Relaxed point defects in MgNa4Mo3O12 (Ia-3)

Each is one defect in a periodic cell, named by the atoms that it adds and removes. Nearby atoms may have rearranged, and its site needn't be the most stable one. Unless it was free, the lattice is the bulk crystal's, which may come from another functional.

One interstitial Na atom (Mg4Mo12Na17O48, net moment 1 μB), relaxed in r2SCAN with the lattice free:
81
Lattice="6.4895 6.4584 -6.4895 6.4898 6.437 6.4684 6.499 -6.4465 -6.468" pbc="T T T"
O 12.573 0.736 -10.943
Mo 11.48 0.016 -9.726
O 14.204 2.582 -9.058
O 11.744 3.878 -9.062
O 10.408 1.152 -8.933
Mo 12.968 3.216 -7.99
O 8.939 3.895 -7.636
O 8.444 -0.447 -7.121
O 7.227 -4.43 -6.895
O 12.377 1.901 -6.939
O 13.557 4.479 -6.879
Na 16.208 4.8 -6.557
Mo 9.71 -1.526 -6.479
Mo 9.713 4.966 -6.486
Mg 6.53 -6.401 -6.431
Mg 6.479 -0.014 -6.425
Na 9.733 1.653 -6.427
O 7.042 1.97 -6.072
O 11.081 -0.517 -5.973
O 14.937 6.906 -5.882
O 8.475 6.04 -5.751
O 15.424 2.579 -5.376
O 10.527 3.881 -5.377
O 9.039 -2.526 -5.198
Mo 6.476 3.244 -4.967
Na 12.957 3.208 -4.805
Na 6.56 -3.087 -4.739
O 13.434 0.588 -4.554
O 12.514 5.891 -4.563
O 6.851 -0.644 -4.534
O 9.196 1.005 -4.199
O 16.866 5.344 -4.047
O 5.256 2.629 -3.857
O 7.747 3.889 -3.942
O 10.359 7.697 -3.861
O 14.081 8.888 -3.905
Na 4.812 -0.459 -3.534
Na 9.802 3.076 -3.372
Na 16.102 3.346 -3.379
Na 14.66 6.463 -3.26
Mo 8.009 0.028 -3.248
Na 11.215 0.015 -3.222
Na 8.216 6.473 -3.222
Mo 11.451 6.459 -3.247
Na 16.15 9.595 -3.211
Na 9.758 -3.03 -3.107
O 11.845 2.412 -2.598
O 14.081 4.008 -2.644
O 10.392 5.215 -2.613
O 9.17 -0.951 -2.268
O 6.773 0.644 -1.986
O 6.069 5.715 -2.041
O 12.526 7.036 -1.946
Na 4.742 1.71 -1.754
Na 7.006 3.416 -1.761
Na 12.957 9.665 -1.704
Mo 12.979 3.216 -1.532
O 9.111 2.576 -1.261
O 3.785 3.761 -1.205
O 10.514 9.034 -1.162
O 8.48 6.853 -0.756
O 4.437 -0.38 -0.696
O 11.096 0.469 -0.549
O 12.261 4.448 -0.458
Mg 6.514 -0.01 -0.058
Na 9.783 4.718 -0.072
Mg 6.52 6.402 -0.058
Mo 9.748 1.5 -0.02
Mo 9.712 7.947 -0.045
O 5.746 1.994 0.401
O 7.215 4.436 0.401
O 12.373 10.988 0.443
Na 2.953 1.739 0.516
O 10.934 6.855 0.665
O 10.37 2.594 1.196
Mo 6.471 3.22 1.491
O 9.053 5.199 2.544
O 5.337 4.011 2.565
Mo 8.012 6.445 3.208
O 9.12 7.663 3.824
O 6.962 5.868 4.53
